Relaxed structures from a DFT study of these cases:
- H2O adsorbed on a full inhibitor layer of butanethiol (bound by BuSH + OH* → C4H9S* + H2O; 4.1 per nm²) on amorphous WO3 with 4.1 OH per nm² (a model of tungsten's native oxide)
- the reaction C4H9S* + H2O → BuSH + OH* at a full inhibitor layer of butanethiol (bound by BuSH + OH* → C4H9S* + H2O; 4.1 per nm²) on amorphous WO3 with 4.1 OH per nm² (a model of tungsten's native oxide)

They can include metastable forms and reference structures, such as a clean host or a free molecule. Learned potentials proposed many of the starting structures, and made any amorphous part.

A slab (C24H56O70S6W24), relaxed in r2SCAN+rVV10 with the first 41 atoms held:
180
Lattice="13 0 0 -6.5 11.2583 0 0 0 32.5" pbc="T T F"
O 9.265 6.312 6
O 4.03 7.802 6.834
O 5.083 1.396 6.901
O 6.802 7.093 6.996
W 8.525 6.497 7.505
O 9.619 2.319 7.848
W 5.19 7.299 7.954
O -4.59 11.031 8.09
O 8.461 4.839 8.161
O -3.351 7.589 8.39
W 5.209 1.922 8.495
O -0.436 8.037 8.541
O 4.078 3.421 8.591
O 6.772 2.964 8.651
O 0 2.267 8.779
O 4.562 5.848 8.786
O 1.914 5.646 9.039
W 8.707 3.062 9.056
O 5.324 8.605 9.173
O 6.236 0.538 9.312
O -2.498 9.727 9.434
O 3.776 1.086 9.534
O 7.17 6.813 9.628
W -1.751 8.041 9.59
W 3.143 4.679 9.686
W -3.952 10.958 9.659
O -5.116 9.355 10.006
O -2.032 6.262 10.066
O 8.383 1.628 10.191
O 9.856 3.882 10.182
O 2.038 3.284 10.321
W 0.402 2.379 10.408
O 1.269 0.734 10.642
W 6.707 8.163 10.662
O -0.513 4.042 10.75
W 7.045 0.512 11.014
O 11.819 1.503 11.228
O 2.555 7.682 11.188
O 1.342 10.29 11.179
O 3.686 5.254 11.291
O -0.996 8.367 11.286
O 5.669 9.834 11.22
W -1.912 4.956 11.451
O 5.247 7.32 11.65
O 5.387 0.179 11.77
O -3.48 10.376 11.764
O 9.236 5.72 11.963
O 7.722 7.888 12.203
W 5.14 11.207 12.175
W 3.568 7.034 12.385
O 3.174 1.669 12.547
O 7.209 1.786 12.479
O -1.011 6.125 12.484
O 3.476 10.955 12.633
O 0.47 2.528 12.816
O 10.67 3.756 12.779
W 3.856 0.164 12.927
W -0.76 8.192 13.201
W 8.771 6.766 13.322
O -2.759 7.765 13.285
O 1.019 8.726 13.263
O 2.219 6.115 13.579
O 3.606 8.428 13.598
O 6.117 11.037 13.628
O -1.339 9.742 13.716
O 4.51 5.637 13.877
O 7.17 5.903 13.908
O 7.878 0.061 14.147
O 5.215 1.102 14.197
O 2.27 3.507 14.23
W 6.836 1.83 14.344
W 2.309 9.796 14.252
O 8.865 2.68 14.521
W 0.498 2.866 14.532
O 9.637 5.436 14.543
O -3.737 10.864 14.474
O 11.424 1.929 14.692
O 6.375 3.484 14.721
W 10.267 3.709 14.711
O -0.729 4.201 14.782
O 8.297 8.129 14.916
W 2.922 5.094 14.979
O 3.878 10.642 15.202
W 5.946 5.594 15.261
S -0.621 7.184 15.315
O 0.667 1.3 15.465
W -4.731 9.78 15.558
W 11.827 0.352 15.663
O 1.753 9.275 15.766
O 5.737 7.16 15.884
O 4.386 4.561 15.974
H -0.755 9.489 16.084
O 6.538 10.14 16.053
S 2.552 6.804 16.478
C -1.037 8.527 16.509
S 7.266 1.093 16.567
H 2.907 1.989 16.628
H -2.121 8.489 16.616
S 1.448 3.923 16.789
S 10.133 3.573 17.02
O -3.906 9.695 17.047
S 7.275 4.984 17.085
H -0.908 4.954 17.234
O 11.471 0.815 17.27
H 5.788 2.873 17.275
H 8.771 6.82 17.268
C 2.548 2.618 17.448
C 6.14 1.945 17.725
H 0.71 8.315 17.744
H 7.145 7.292 17.763
H 5.273 1.291 17.854
H 3.409 3.138 17.874
C -1.769 4.746 17.868
C 7.904 6.513 17.861
C -0.375 8.326 17.86
H 2.168 10.727 17.926
H 0.963 1.292 18.049
H 3.91 5.504 17.984
H -2.337 5.675 17.981
H 4.746 7.853 18.02
C 3.228 6.346 18.114
H -0.663 7.359 18.284
H 9.991 0.003 18.422
H -0.46 10.405 18.372
H 3.212 0.181 18.499
C 1.808 1.816 18.507
H 2.389 6.032 18.738
C 3.939 7.556 18.697
O 2.737 10.726 18.706
H 7.805 2.689 18.849
H 3.264 8.414 18.76
C -0.771 9.452 18.815
H -1.862 9.495 18.904
C 6.848 2.196 19.049
H -0.821 3.23 19.042
C 2.704 0.816 19.23
H 1.379 2.508 19.24
C -1.363 4.166 19.213
C 8.291 6.271 19.31
H -2.936 7.483 19.292
H 8.852 5.333 19.396
H 0.384 5.392 19.424
H 7.092 1.241 19.527
H 5.799 4.016 19.475
H -5.35 10.629 19.648
H -4.389 8.367 19.677
H 3.484 1.354 19.776
H 10.742 3.902 19.789
H 7.387 6.142 19.914
C -3.872 7.42 19.859
H 6.198 8.596 19.924
C 6.021 3.071 19.985
C -0.5 5.131 20.016
H 5.114 6.334 20.029
C 4.511 7.249 20.078
H 0.96 9.319 20.11
H 5.055 2.597 20.186
H -1.05 6.065 20.175
C -0.129 9.293 20.187
C -4.594 11.203 20.189
H -0.419 8.345 20.649
C 5.357 8.405 20.596
H 4.767 9.322 20.65
H -3.951 10.499 20.721
H 3.693 7.039 20.777
H 1.386 0.552 20.935
H -0.432 10.098 20.861
H 7.705 3.823 21.123
H 0.496 3.632 21.227
C 6.738 3.345 21.3
C -3.572 7.264 21.343
C -0.079 4.552 21.359
H -3.058 6.32 21.543
H 5.762 8.199 21.589
H -2.938 8.073 21.71
H 6.926 2.416 21.843
H 6.154 4.001 21.947
H 0.539 5.255 21.921
H 8.506 7.268 21.929
H -0.95 4.308 21.971

A slab (C24H56O70S6W24), relaxed in r2SCAN+rVV10 with the first 41 atoms held:
180
Lattice="13 0 0 -6.5 11.2583 0 0 0 32.5" pbc="T T F"
O 9.265 6.312 6
O 4.03 7.802 6.834
O 5.083 1.396 6.901
O 6.802 7.093 6.996
W 8.525 6.497 7.505
O 9.619 2.319 7.848
W 5.19 7.299 7.954
O -4.59 11.031 8.09
O 8.461 4.839 8.161
O -3.351 7.589 8.39
W 5.209 1.922 8.495
O -0.436 8.037 8.541
O 4.078 3.421 8.591
O 6.772 2.964 8.651
O 0 2.267 8.779
O 4.562 5.848 8.786
O 1.914 5.646 9.039
W 8.707 3.062 9.056
O 5.324 8.605 9.173
O 6.236 0.538 9.312
O -2.498 9.727 9.434
O 3.776 1.086 9.534
O 7.17 6.813 9.628
W -1.751 8.041 9.59
W 3.143 4.679 9.686
W -3.952 10.958 9.659
O -5.116 9.355 10.006
O -2.032 6.262 10.066
O 8.383 1.628 10.191
O 9.856 3.882 10.182
O 2.038 3.284 10.321
W 0.402 2.379 10.408
O 1.269 0.734 10.642
W 6.707 8.163 10.662
O -0.513 4.042 10.75
W 7.045 0.512 11.014
O 11.819 1.503 11.228
O 2.555 7.682 11.188
O 1.342 10.29 11.179
O 3.686 5.254 11.291
O -0.996 8.367 11.286
O 5.665 9.836 11.209
W -1.916 4.951 11.448
O 5.246 7.318 11.641
O 5.387 0.181 11.778
O -3.483 10.373 11.777
O 9.219 5.696 11.952
O 7.71 7.891 12.208
W 5.157 11.208 12.173
W 3.566 7.03 12.383
O 7.204 1.786 12.479
O -1.02 6.123 12.485
O 3.186 1.642 12.616
O 3.494 10.949 12.654
O 0.477 2.563 12.779
O 10.672 3.738 12.76
W 3.873 0.127 12.949
O -2.782 7.77 13.223
W -0.745 8.181 13.197
W 8.767 6.755 13.306
O 1.017 8.706 13.374
O 2.209 6.102 13.533
O 3.617 8.426 13.599
O 6.17 11.05 13.598
O -1.334 9.731 13.713
O 4.502 5.645 13.882
O 7.149 5.923 13.915
O 7.892 0.053 14.14
O 5.246 1.075 14.243
O 2.277 3.518 14.207
W 6.846 1.845 14.349
W 2.378 9.833 14.27
O 8.88 2.648 14.497
W 0.499 2.894 14.497
O 9.626 5.411 14.52
O -3.685 10.802 14.523
O 11.477 1.943 14.674
O 6.354 3.498 14.708
W 10.271 3.697 14.695
O -0.736 4.225 14.757
W 2.902 5.105 14.965
O 8.347 8.057 14.959
O 3.978 10.683 15.166
W 5.933 5.612 15.272
S -0.827 7.134 15.291
O 0.726 1.328 15.419
W 11.927 0.371 15.646
W -4.643 9.703 15.613
O 5.707 7.171 15.91
O 1.966 9.392 15.854
O 4.348 4.619 16.002
O 6.636 10.152 16.05
H -1.796 9.116 16.232
H -0.039 9.247 16.177
S 2.374 6.832 16.379
C -0.864 8.586 16.418
S 7.336 1.19 16.591
H 2.9 2.029 16.641
S 1.419 3.941 16.772
S 10.113 3.522 16.991
S 7.257 4.975 17.088
O -3.82 9.614 17.106
O 11.575 0.832 17.255
H -0.974 4.959 17.259
H 5.106 1.129 17.398
H 5.718 2.79 17.427
H 8.587 6.922 17.444
C 2.511 2.646 17.455
C 5.964 1.752 17.661
H 4.312 8.295 17.839
H 3.354 3.177 17.906
C -1.842 4.717 17.871
H 3.905 5.801 17.916
H 6.911 7.21 17.916
C -0.776 8.138 17.865
H 0.959 1.261 17.994
H -2.444 5.623 17.977
C 3.104 6.533 18.029
C 7.736 6.498 17.986
H 0.034 7.409 17.983
H 8.805 0.007 18.1
H -1.705 7.638 18.158
H 0.407 9.819 18.439
C 1.756 1.824 18.486
H 10.206 0.242 18.596
H 3.282 0.304 18.564
C 3.624 7.856 18.569
H -1.322 10.068 18.628
H 2.325 6.109 18.667
H 2.811 8.576 18.692
C -0.518 9.337 18.768
O 2.852 11.158 18.891
H 8.237 2.583 19.004
C 6.345 1.575 19.128
H -0.891 3.213 19.061
H 1.26 2.501 19.192
C -1.449 4.141 19.221
H 6.727 0.563 19.287
C 2.66 0.874 19.262
C 8.106 6.201 19.428
H 0.288 5.374 19.462
H 8.87 5.416 19.468
H -5.279 10.542 19.488
H 6.926 3.579 19.609
H -3.561 7.888 19.57
H 5.424 1.649 19.717
C 7.36 2.576 19.658
H 5.609 9.404 19.685
H 10.65 3.865 19.782
H 5.15 6.917 19.76
H 3.34 1.458 19.89
C 4.351 7.657 19.897
C -0.615 5.125 20.031
H 7.236 5.802 19.96
H -1.169 6.063 20.147
C 8.608 7.454 20.138
H 7.817 8.209 20.131
C -4.639 11.163 20.119
C -0.406 8.963 20.239
H 0.402 8.243 20.397
C 4.932 8.963 20.422
H 3.662 7.23 20.635
H -1.332 8.511 20.606
H 4.141 9.691 20.607
H -3.985 10.498 20.687
H 1.218 0.435 20.826
H -0.193 9.84 20.854
H 8.286 1.281 21.112
C 7.787 2.252 21.081
H 0.344 3.653 21.303
H 5.492 8.81 21.347
C -0.237 4.574 21.398
H 8.481 3.001 21.47
H -3.144 6.441 21.597
C -3.959 7.17 21.569
H 6.927 2.218 21.756
H -1.128 4.34 21.986
H 0.36 5.29 21.967
H -3.613 8.076 22.07
H 8.214 6.761 22.154

A slab (C24H54O69S6W24), relaxed in r2SCAN+rVV10 with the first 41 atoms held:
177
Lattice="13 0 0 -6.5 11.2583 0 0 0 32.5" pbc="T T F"
O 9.265 6.312 6
O 4.03 7.802 6.834
O 5.083 1.396 6.901
O 6.802 7.093 6.996
W 8.525 6.497 7.505
O 9.619 2.319 7.848
W 5.19 7.299 7.954
O -4.59 11.031 8.09
O 8.461 4.839 8.161
O -3.351 7.589 8.39
W 5.209 1.922 8.495
O -0.436 8.037 8.541
O 4.078 3.421 8.591
O 6.772 2.964 8.651
O 0 2.267 8.779
O 4.562 5.848 8.786
O 1.914 5.646 9.039
W 8.707 3.062 9.056
O 5.324 8.605 9.173
O 6.236 0.538 9.312
O -2.498 9.727 9.434
O 3.776 1.086 9.534
O 7.17 6.813 9.628
W -1.751 8.041 9.59
W 3.143 4.679 9.686
W -3.952 10.958 9.659
O -5.116 9.355 10.006
O -2.032 6.262 10.066
O 8.383 1.628 10.191
O 9.856 3.882 10.182
O 2.038 3.284 10.321
W 0.402 2.379 10.408
O 1.269 0.734 10.642
W 6.707 8.163 10.662
O -0.513 4.042 10.75
W 7.045 0.512 11.014
O 11.819 1.503 11.228
O 2.555 7.682 11.188
O 1.342 10.29 11.179
O 3.686 5.254 11.291
O -0.996 8.367 11.286
O 5.667 9.834 11.214
W -1.912 4.954 11.45
O 5.244 7.316 11.642
O 5.38 0.192 11.764
O -3.484 10.37 11.771
O 9.224 5.695 11.95
O 7.708 7.883 12.206
W 5.157 11.208 12.175
W 3.563 7.022 12.38
O 7.215 1.771 12.492
O -1.018 6.128 12.488
O 3.167 1.645 12.591
O 3.493 10.947 12.656
O 0.472 2.567 12.789
O 10.682 3.747 12.772
W 3.866 0.14 12.937
O -2.783 7.777 13.221
W -0.741 8.191 13.196
W 8.773 6.755 13.305
O 1.019 8.699 13.379
O 2.221 6.074 13.52
O 3.614 8.414 13.604
O 6.17 11.06 13.598
O -1.331 9.747 13.691
O 4.518 5.622 13.882
O 7.156 5.903 13.91
O 7.884 0.038 14.155
O 5.228 1.092 14.215
O 2.292 3.498 14.209
W 2.395 9.83 14.279
W 6.843 1.828 14.364
O 8.886 2.665 14.513
W 0.504 2.898 14.505
O 9.635 5.423 14.521
O -3.693 10.809 14.513
O 11.478 1.96 14.685
W 10.279 3.704 14.703
O 6.375 3.479 14.764
O -0.713 4.24 14.77
O 8.319 8.069 14.934
W 2.922 5.082 14.961
O 3.977 10.687 15.162
W 5.946 5.616 15.271
S -0.854 7.196 15.319
O 0.719 1.333 15.437
W -4.662 9.711 15.595
W 11.918 0.384 15.664
O 5.713 7.182 15.888
O 1.984 9.369 15.857
O 4.365 4.636 16.023
H -0.049 9.347 16.112
O 6.624 10.159 16.061
H -1.801 9.206 16.217
S 2.321 6.819 16.324
C -0.862 8.689 16.398
S 7.331 1.083 16.569
H 2.918 1.982 16.595
S 1.477 3.922 16.789
S 10.151 3.563 17.009
S 7.285 5.022 17.098
O -3.833 9.595 17.084
H -0.935 5.011 17.202
O 11.551 0.841 17.263
H 5.861 2.859 17.327
C 2.577 2.611 17.422
H 8.636 6.963 17.418
H 4.233 8.447 17.587
C 6.226 1.925 17.753
H 3.449 3.129 17.83
C -1.789 4.783 17.839
H 5.368 1.265 17.901
H -2.389 5.692 17.933
H 3.938 5.956 17.88
H 6.96 7.28 17.872
C -0.735 8.298 17.857
C 7.776 6.559 17.959
C 3.11 6.661 17.966
H 0.127 7.635 17.991
H 1.012 1.276 18.061
H -1.622 7.737 18.17
H 3.276 0.189 18.421
C 3.594 8.045 18.379
H 0.31 10.091 18.399
C 1.865 1.805 18.496
H 2.745 8.73 18.468
H -1.434 10.193 18.583
H 2.371 6.257 18.662
C -0.572 9.534 18.736
H 7.898 2.707 18.839
H -0.785 3.329 19.047
C 6.974 2.163 19.057
C 2.798 0.814 19.18
H 1.451 2.491 19.244
C -1.36 4.249 19.195
H 5.599 9.732 19.222
H 0.344 5.536 19.359
C 8.13 6.271 19.406
H 7.274 1.2 19.487
H 8.901 5.493 19.451
H 5.849 3.902 19.615
H 5.189 7.276 19.6
H -3.56 7.973 19.555
H 3.598 1.362 19.688
C 4.376 8.007 19.688
H -5.204 10.599 19.662
H -2.244 3.969 19.781
H 7.256 5.863 19.926
C -0.53 5.269 19.963
C 4.948 9.378 20.026
C 6.154 2.953 20.072
H -1.109 6.192 20.085
C 8.617 7.524 20.124
H 7.816 8.27 20.122
H 4.153 10.118 20.141
C -0.444 9.187 20.212
C -4.434 11.182 20.171
H 5.231 2.414 20.307
H 0.418 8.538 20.389
H 3.731 7.653 20.5
H -1.332 8.662 20.574
H -3.752 10.481 20.658
H -0.318 10.084 20.823
H 1.575 0.515 20.949
H 5.529 9.359 20.951
H 7.86 3.752 21.145
H 0.519 3.85 21.221
C -0.088 4.752 21.324
C 6.932 3.214 21.354
H -3.116 6.521 21.57
C -3.943 7.236 21.552
H 7.202 2.275 21.845
H -0.95 4.499 21.946
H 0.505 5.495 21.861
H 6.353 3.807 22.064
H 8.238 6.807 22.135
H -3.611 8.143 22.06

A slab (C20H46O70S5W24), relaxed in r2SCAN+rVV10 with the first 41 atoms held:
165
Lattice="13 0 0 -6.5 11.2583 0 0 0 32.5" pbc="T T F"
O 9.265 6.312 6
O 4.03 7.802 6.834
O 5.083 1.396 6.901
O 6.802 7.093 6.996
W 8.525 6.497 7.505
O 9.619 2.319 7.848
W 5.19 7.299 7.954
O -4.59 11.031 8.09
O 8.461 4.839 8.161
O -3.351 7.589 8.39
W 5.209 1.922 8.495
O -0.436 8.037 8.541
O 4.078 3.421 8.591
O 6.772 2.964 8.651
O 0 2.267 8.779
O 4.562 5.848 8.786
O 1.914 5.646 9.039
W 8.707 3.062 9.056
O 5.324 8.605 9.173
O 6.236 0.538 9.312
O -2.498 9.727 9.434
O 3.776 1.086 9.534
O 7.17 6.813 9.628
W -1.751 8.041 9.59
W 3.143 4.679 9.686
W -3.952 10.958 9.659
O -5.116 9.355 10.006
O -2.032 6.262 10.066
O 8.383 1.628 10.191
O 9.856 3.882 10.182
O 2.038 3.284 10.321
W 0.402 2.379 10.408
O 1.269 0.734 10.642
W 6.707 8.163 10.662
O -0.513 4.042 10.75
W 7.045 0.512 11.014
O 11.819 1.503 11.228
O 2.555 7.682 11.188
O 1.342 10.29 11.179
O 3.686 5.254 11.291
O -0.996 8.367 11.286
O 5.704 9.849 11.24
W -1.917 4.951 11.438
O 5.247 7.331 11.653
O 5.395 0.123 11.769
O -3.494 10.378 11.772
O 9.226 5.705 11.998
O 7.729 7.868 12.191
W 5.16 11.216 12.199
W 3.571 7.041 12.385
O 3.245 1.695 12.491
O 7.154 1.793 12.46
O -1.018 6.114 12.465
O 3.502 10.916 12.624
O 0.605 2.532 12.757
O 10.65 3.721 12.751
W 3.862 0.176 12.918
W -0.77 8.196 13.202
O 1.001 8.745 13.24
W 8.755 6.775 13.333
O -2.76 7.747 13.315
O 2.28 6.079 13.604
O 3.561 8.414 13.604
O 6.132 11.037 13.667
O -1.378 9.718 13.76
O 4.608 5.718 14.006
O 7.211 5.904 14.007
O 7.959 0.128 14.122
O 5.223 1.053 14.198
W 6.82 1.848 14.341
O 2.49 3.509 14.316
W 2.271 9.807 14.285
O 8.725 2.834 14.402
W 0.695 2.968 14.454
O -3.792 10.972 14.464
O 11.105 1.776 14.551
W 10.234 3.694 14.646
O -0.684 4.094 14.636
O 9.701 5.435 14.574
O 6.256 3.467 14.748
O 8.218 8.226 14.831
W 3.023 5.179 15.057
S -0.572 7.075 15.244
O 3.865 10.489 15.266
O 0.531 1.472 15.424
W 6.048 5.551 15.418
W -4.77 9.857 15.532
W 11.708 0.406 15.602
O 1.556 9.323 15.743
O 4.444 4.661 16.147
O 6.551 10.311 16.118
O 5.932 7.082 16.151
H -0.903 9.284 16.188
S 2.659 6.975 16.439
O 10.45 3.538 16.484
H -2.269 8.189 16.483
C -1.183 8.277 16.491
S 7.271 1.106 16.553
H 2.848 2.18 16.702
S 1.404 4.137 16.784
H 10.744 2.746 16.984
S 7.596 4.774 16.995
O -3.885 9.701 16.979
H -3.462 6.076 17.117
H 8.111 7.129 17.146
O 11.329 1.037 17.157
H 5.687 2.834 17.169
C 2.414 2.782 17.505
H 5.148 1.226 17.639
C 6.013 1.896 17.617
C 8.554 6.23 17.571
H 0.463 7.911 17.814
H 0.745 1.488 17.87
C -0.629 7.955 17.866
H 3.237 3.268 18.035
H 4.043 5.926 18.103
C 3.211 6.633 18.138
H -0.975 6.967 18.193
H 4.511 8.334 18.266
H 3.005 0.331 18.391
C 1.563 1.935 18.438
H -0.668 9.995 18.521
H 2.83 8.703 18.612
H 2.371 6.171 18.663
C 3.617 7.956 18.772
H 7.564 2.59 18.922
C -1.043 9.027 18.873
H -2.135 9.112 18.894
C 6.576 2.128 19.012
H -5.688 10.581 19.008
C 2.362 0.826 19.124
C 8.661 6.339 19.079
H 1.094 2.577 19.192
H 5.512 3.967 19.275
H -3.576 7.1 19.287
H 6.971 7.646 19.269
H 6.722 1.169 19.522
H 9.036 5.4 19.502
H 6.61 5.959 19.586
C 5.679 3.042 19.841
C 7.358 6.742 19.756
C -5.049 11.045 19.764
H 3.024 1.259 19.88
H 4.696 2.581 19.973
H -4.473 10.253 20.248
C 3.879 7.804 20.267
C -0.505 8.737 20.267
H 0.587 8.683 20.259
H 4.6 6.995 20.428
H 5.349 9.388 20.436
H 0.8 0.24 20.516
H -0.881 7.782 20.643
H 3.693 9.914 20.726
H 2.953 7.493 20.765
C 4.397 9.094 20.886
H -0.795 9.514 20.978
H 7.272 3.827 21.075
C 6.288 3.368 21.197
C 7.534 6.989 21.247
H 8.239 7.806 21.424
H 6.591 7.256 21.726
H 6.419 2.464 21.797
H 5.664 4.061 21.765
H 7.925 6.102 21.75
H 4.552 8.99 21.962

A slab (C24H54O69S6W24), relaxed in r2SCAN+rVV10 with the first 41 atoms held:
177
Lattice="13 0 0 -6.5 11.2583 0 0 0 32.5" pbc="T T F"
O 9.265 6.312 6
O 4.03 7.802 6.834
O 5.083 1.396 6.901
O 6.802 7.093 6.996
W 8.525 6.497 7.505
O 9.619 2.319 7.848
W 5.19 7.299 7.954
O -4.59 11.031 8.09
O 8.461 4.839 8.161
O -3.351 7.589 8.39
W 5.209 1.922 8.495
O -0.436 8.037 8.541
O 4.078 3.421 8.591
O 6.772 2.964 8.651
O 0 2.267 8.779
O 4.562 5.848 8.786
O 1.914 5.646 9.039
W 8.707 3.062 9.056
O 5.324 8.605 9.173
O 6.236 0.538 9.312
O -2.498 9.727 9.434
O 3.776 1.086 9.534
O 7.17 6.813 9.628
W -1.751 8.041 9.59
W 3.143 4.679 9.686
W -3.952 10.958 9.659
O -5.116 9.355 10.006
O -2.032 6.262 10.066
O 8.383 1.628 10.191
O 9.856 3.882 10.182
O 2.038 3.284 10.321
W 0.402 2.379 10.408
O 1.269 0.734 10.642
W 6.707 8.163 10.662
O -0.513 4.042 10.75
W 7.045 0.512 11.014
O 11.819 1.503 11.228
O 2.555 7.682 11.188
O 1.342 10.29 11.179
O 3.686 5.254 11.291
O -0.996 8.367 11.286
O 5.668 9.832 11.219
W -1.912 4.956 11.451
O 5.245 7.319 11.65
O 5.387 0.179 11.77
O -3.481 10.376 11.765
O 9.237 5.722 11.963
O 7.721 7.886 12.203
W 5.142 11.206 12.175
W 3.568 7.032 12.384
O 3.179 1.669 12.548
O 7.21 1.777 12.487
O -1.01 6.125 12.483
O 3.478 10.953 12.632
O 0.473 2.527 12.816
O 10.669 3.757 12.78
W 3.857 0.163 12.927
W -0.754 8.194 13.197
W 8.774 6.766 13.324
O -2.76 7.765 13.288
O 1.02 8.722 13.258
O 2.219 6.103 13.578
O 3.604 8.419 13.602
O 6.119 11.033 13.627
O -1.337 9.741 13.713
O 4.511 5.63 13.879
O 7.166 5.905 13.911
O 7.879 0.056 14.154
O 5.215 1.097 14.206
O 2.275 3.493 14.238
W 2.314 9.795 14.262
W 6.838 1.821 14.356
O 8.87 2.676 14.528
W 0.497 2.86 14.532
O 9.634 5.434 14.542
O -3.739 10.863 14.474
O 11.427 1.929 14.689
O 6.379 3.479 14.733
W 10.27 3.707 14.711
O -0.725 4.2 14.781
O 8.293 8.132 14.918
W 2.922 5.085 14.976
O 3.873 10.634 15.205
W 5.947 5.586 15.261
S -0.623 7.18 15.311
O 0.668 1.294 15.466
W -4.738 9.784 15.557
W 11.822 0.352 15.669
O 1.736 9.258 15.76
O 5.732 7.146 15.901
O 4.384 4.559 15.978
H -0.772 9.487 16.071
O 6.531 10.135 16.057
S 2.549 6.809 16.463
C -1.057 8.525 16.493
S 7.276 1.081 16.582
H 2.909 1.996 16.632
H -2.142 8.485 16.589
S 1.445 3.925 16.792
S 10.142 3.577 17.022
O -3.913 9.702 17.047
S 7.285 4.978 17.083
H 5.787 2.876 17.249
H -0.908 4.973 17.224
O 11.477 0.824 17.267
H 8.767 6.826 17.277
C 2.547 2.623 17.451
C 6.126 1.947 17.707
H 0.677 8.325 17.74
H 5.251 1.301 17.822
H 7.137 7.283 17.769
H 3.406 3.144 17.88
C -1.765 4.761 17.861
C 7.9 6.508 17.866
C -0.409 8.33 17.851
H 0.963 1.294 18.045
H 3.977 5.579 17.96
H -2.338 5.686 17.973
H 4.677 7.972 18
C 3.247 6.379 18.093
H -0.696 7.364 18.275
H -0.513 10.41 18.344
H 3.216 0.188 18.496
C 1.807 1.817 18.507
H 2.432 6.013 18.721
C 3.899 7.621 18.684
H 3.168 8.433 18.767
C -0.818 9.46 18.795
H 7.776 2.676 18.863
H -1.909 9.494 18.881
C 6.806 2.203 19.045
H -0.804 3.254 19.036
C 2.701 0.814 19.228
H 1.375 2.505 19.242
C -1.349 4.188 19.207
C 8.286 6.262 19.315
H -2.948 7.483 19.309
H 5.789 4.047 19.435
H 8.852 5.327 19.397
H 0.388 5.429 19.407
H 7.013 1.247 19.54
H -5.346 10.617 19.619
H -4.406 8.357 19.697
H 3.476 1.35 19.785
H -2.241 3.92 19.786
H 7.382 6.124 19.917
C -3.884 7.412 19.874
H 6.182 8.676 19.88
C 5.977 3.101 19.957
C -0.489 5.159 20.005
H 5.12 6.414 19.977
H 4.995 2.651 20.137
C 4.506 7.32 20.052
H 0.907 9.33 20.103
H -1.046 6.087 20.17
C -0.184 9.317 20.172
C -4.601 11.191 20.174
H -0.474 8.375 20.645
C 5.356 8.474 20.566
H 4.769 9.392 20.645
H -3.959 10.487 20.709
H 3.708 7.088 20.766
H -0.487 10.129 20.837
H 1.367 0.533 20.917
H 7.649 3.824 21.13
H 0.532 3.668 21.205
C 6.668 3.369 21.287
C -0.052 4.581 21.344
C -3.586 7.247 21.357
H 5.78 8.258 21.548
H -3.062 6.307 21.551
H -2.962 8.06 21.732
H 6.822 2.441 21.842
H 6.083 4.043 21.916
H 0.561 5.289 21.904
H 8.491 7.236 21.941
H -0.917 4.325 21.961
